Relaxed structures: Pd3NiS4

One point defect at a time was put into Pd3NiS4: S vacancy; Ni vacancy; Pd vacancy (site 1 of 2). The perfect cell has 32 atoms. Its lattice was held, and the atoms relaxed.

Pd3NiS4 (P42/m), relaxed in r2SCAN+rVV10:
{"group": "P4_2/m", "cell": {"a": 6.371, "c": 6.524}, "sites": [["Ni", "2c", 0, 0.5, 0], ["Pd", "2e", 0, 0, 0.25], ["Pd", "4j", 0.2588, 0.5406, 0.5], ["S", "8k", 0.1805, 0.32, 0.224]]}

A neutral S vacancy in Pd3NiS4 (P42/m), 32-atom cell, relaxed in r2SCAN:
31
Lattice="-6.3981 6.3981 0 -6.3981 -6.3981 0 6.3981 0 6.5444" pbc="T T T"
Ni -6.394 -3.217 0.009
Pd -9.307 -1.687 0.002
Pd -9.967 1.662 0.057
S -7.513 -2.064 1.493
S -1.13 -2.031 1.452
S -5.245 2.056 1.475
Pd -6.406 0.012 1.647
Pd 0.03 0.028 1.572
S -4.36 -1.177 1.784
S -2.016 1.148 1.784
S -8.478 1.19 1.809
S -4.346 5.268 1.786
Pd -4.736 -2.959 3.239
Ni -3.238 -6.355 3.261
Pd -1.64 -3.439 3.271
Ni -3.193 -0.022 3.253
Pd -1.599 2.894 3.276
Pd -4.744 3.473 3.286
S -2.058 -5.231 4.733
S -4.344 -1.173 4.711
S 2.045 -1.142 4.735
S -2.095 1.135 4.757
Pd -6.394 0.011 4.925
Pd -0.013 -0.008 4.928
S -1.131 -2.068 5.096
S 1.15 2.049 5.062
S -1.145 4.342 5.072
S -5.271 2.061 5.152
Pd 3.464 -1.676 6.538
Pd 2.931 1.667 6.543
Ni 0.012 3.212 6.541

A neutral S vacancy in Pd3NiS4 (P42/m), 32-atom cell, relaxed in PBEsol:
31
Lattice="-6.3298 6.3298 0 -6.3298 -6.3298 0 6.3298 0 6.4881" pbc="T T T"
Ni -6.292 -3.222 0.049
Pd -9.225 -1.693 0.004
Pd -9.849 1.646 0.056
S -1.11 -1.977 1.434
S -7.435 -2.047 1.484
Pd 0.039 0.071 1.531
S -5.186 2.034 1.455
Pd -6.341 0.013 1.634
S -4.327 -1.181 1.77
S -2 1.144 1.776
S -8.377 1.196 1.794
S -4.307 5.22 1.767
Ni -3.213 -6.264 3.227
Pd -1.61 -3.368 3.243
Pd -4.705 -2.976 3.184
Ni -3.164 -0.039 3.224
Pd -1.591 2.878 3.26
Pd -4.697 3.428 3.252
S -2.027 -5.16 4.682
S -4.303 -1.198 4.657
S 2.015 -1.124 4.686
S -2.083 1.115 4.723
Pd -6.318 0.007 4.876
Pd -0.021 -0.014 4.917
S 1.133 2.018 5.02
S -1.14 4.306 5.033
S -1.103 -2.065 5.086
S -5.199 2.03 5.094
Pd 3.409 -1.648 6.48
Pd 2.916 1.658 6.484
Ni 0.017 3.19 6.482

A neutral S vacancy in Pd3NiS4 (P42/m), 32-atom cell, relaxed in r2SCAN+rVV10:
31
Lattice="-6.3712 6.3712 0 -6.3712 -6.3712 0 6.3712 0 6.524" pbc="T T T"
Ni -6.357 -3.221 0.031
Pd -9.271 -1.69 0.003
Pd -9.939 1.656 0.07
S -7.486 -2.058 1.497
S -1.114 -2.003 1.451
S -5.221 2.048 1.471
Pd -6.38 0.012 1.64
Pd 0.044 0.062 1.557
S -4.344 -1.179 1.77
S -8.439 1.194 1.802
S -2.01 1.15 1.778
S -4.326 5.254 1.776
Pd -4.723 -2.973 3.199
Ni -3.182 -0.031 3.241
Ni -3.223 -6.32 3.251
Pd -1.627 -3.414 3.262
Pd -1.606 2.885 3.274
Pd -4.723 3.459 3.276
S -2.044 -5.204 4.719
S -4.328 -1.192 4.687
S 2.035 -1.134 4.723
S -2.098 1.126 4.755
Pd -6.364 0.006 4.902
Pd -0.017 -0.011 4.925
S 1.141 2.035 5.037
S -1.118 -2.069 5.093
S -5.248 2.048 5.132
S -1.142 4.325 5.054
Pd 3.45 -1.664 6.516
Pd 2.922 1.665 6.52
Ni 0.016 3.203 6.518

A neutral Ni vacancy in Pd3NiS4 (P42/m), 32-atom cell, spin-polarized, relaxed in r2SCAN:
{"group": "C2/m", "cell": {"a": 12.796, "b": 13.089, "c": 9.048, "beta": 135.0}, "sites": [["Ni", "2c", 0, 0, 0.5], ["Ni", "4g", 0, 0.2499, 0], ["Pd", "4i", 0.1078, 0.5, 0.258], ["Pd", "4i", 0.1081, 0, 0.2574], ["Pd", "8j", 0.1497, 0.2501, 0.5359], ["Pd", "8j", 0.2468, 0.3728, 0.9966], ["S", "8j", 0.0008, 0.3867, 0.3182], ["S", "8j", 0.0014, 0.1116, 0.6822], ["S", "8j", 0.1804, 0.3616, 0.1815], ["S", "8j", 0.1817, 0.138, 0.1829]]}

A neutral Ni vacancy in Pd3NiS4 (P42/m), 32-atom cell, spin-polarized, relaxed in PBEsol:
{"group": "C2/m", "cell": {"a": 12.66, "b": 12.976, "c": 8.952, "beta": 135.0}, "sites": [["Ni", "2c", 0, 0, 0.5], ["Ni", "4g", 0, 0.25, 0], ["Pd", "4i", 0.1093, 0, 0.2572], ["Pd", "4i", 0.1098, 0.5, 0.2598], ["Pd", "8j", 0.1489, 0.2502, 0.5335], ["Pd", "8j", 0.2468, 0.3725, 0.9963], ["S", "8j", 0.0008, 0.3881, 0.32], ["S", "8j", 0.0016, 0.1113, 0.6832], ["S", "8j", 0.181, 0.3614, 0.1823], ["S", "8j", 0.182, 0.1385, 0.1832]]}

A neutral Ni vacancy in Pd3NiS4 (P42/m), 32-atom cell, spin-polarized, relaxed in r2SCAN+rVV10:
{"group": "C2/m", "cell": {"a": 12.742, "b": 13.048, "c": 9.01, "beta": 135.0}, "sites": [["Ni", "2c", 0, 0, 0.5], ["Ni", "4g", 0, 0.2501, 0], ["Pd", "4i", 0.1085, 0, 0.2578], ["Pd", "4i", 0.1085, 0.5, 0.2595], ["Pd", "8j", 0.1498, 0.2501, 0.5357], ["Pd", "8j", 0.2467, 0.373, 0.9963], ["S", "8j", 0.0008, 0.3871, 0.3199], ["S", "8j", 0.0014, 0.1118, 0.6824], ["S", "8j", 0.1805, 0.362, 0.1816], ["S", "8j", 0.1817, 0.1379, 0.183]]}

A neutral Pd vacancy (site 1 of 2) in Pd3NiS4 (P42/m), 32-atom cell, relaxed in r2SCAN:
{"group": "I-4", "cell": {"a": 9.048, "c": 13.089}, "sites": [["Ni", "8g", 0.2485, 0.2493, 0.8756], ["Pd", "2b", 0, 0, 0.5], ["Pd", "4e", 0, 0, 0.2508], ["Pd", "8g", 0.0971, 0.3611, 0.1252], ["Pd", "8g", 0.0982, 0.3585, 0.6228], ["S", "8g", 0.0702, 0.7498, 0.7382], ["S", "8g", 0.0705, 0.7507, 0.2368], ["S", "8g", 0.0707, 0.7475, 0.014], ["S", "8g", 0.0716, 0.7501, 0.5123]]}

A neutral Pd vacancy (site 1 of 2) in Pd3NiS4 (P42/m), 32-atom cell, relaxed in PBEsol:
{"group": "I-4", "cell": {"a": 8.952, "c": 12.976}, "sites": [["Ni", "8g", 0.2472, 0.2497, 0.8756], ["Pd", "2b", 0, 0, 0.5], ["Pd", "4e", 0, 0, 0.2531], ["Pd", "8g", 0.0982, 0.3622, 0.1253], ["Pd", "8g", 0.1012, 0.3609, 0.6229], ["S", "8g", 0.0687, 0.7494, 0.7371], ["S", "8g", 0.0691, 0.751, 0.0144], ["S", "8g", 0.07, 0.7494, 0.5126], ["S", "8g", 0.07, 0.7509, 0.2367]]}

A neutral Pd vacancy (site 1 of 2) in Pd3NiS4 (P42/m), 32-atom cell, relaxed in r2SCAN+rVV10:
{"group": "I-4", "cell": {"a": 9.01, "c": 13.048}, "sites": [["Ni", "8g", 0.2477, 0.2493, 0.8757], ["Pd", "2b", 0, 0, 0.5], ["Pd", "4e", 0, 0, 0.2514], ["Pd", "8g", 0.0971, 0.3611, 0.1252], ["Pd", "8g", 0.0993, 0.3594, 0.6228], ["S", "8g", 0.0697, 0.7496, 0.738], ["S", "8g", 0.0699, 0.7502, 0.0137], ["S", "8g", 0.0704, 0.7506, 0.2371], ["S", "8g", 0.0709, 0.7497, 0.5121]]}
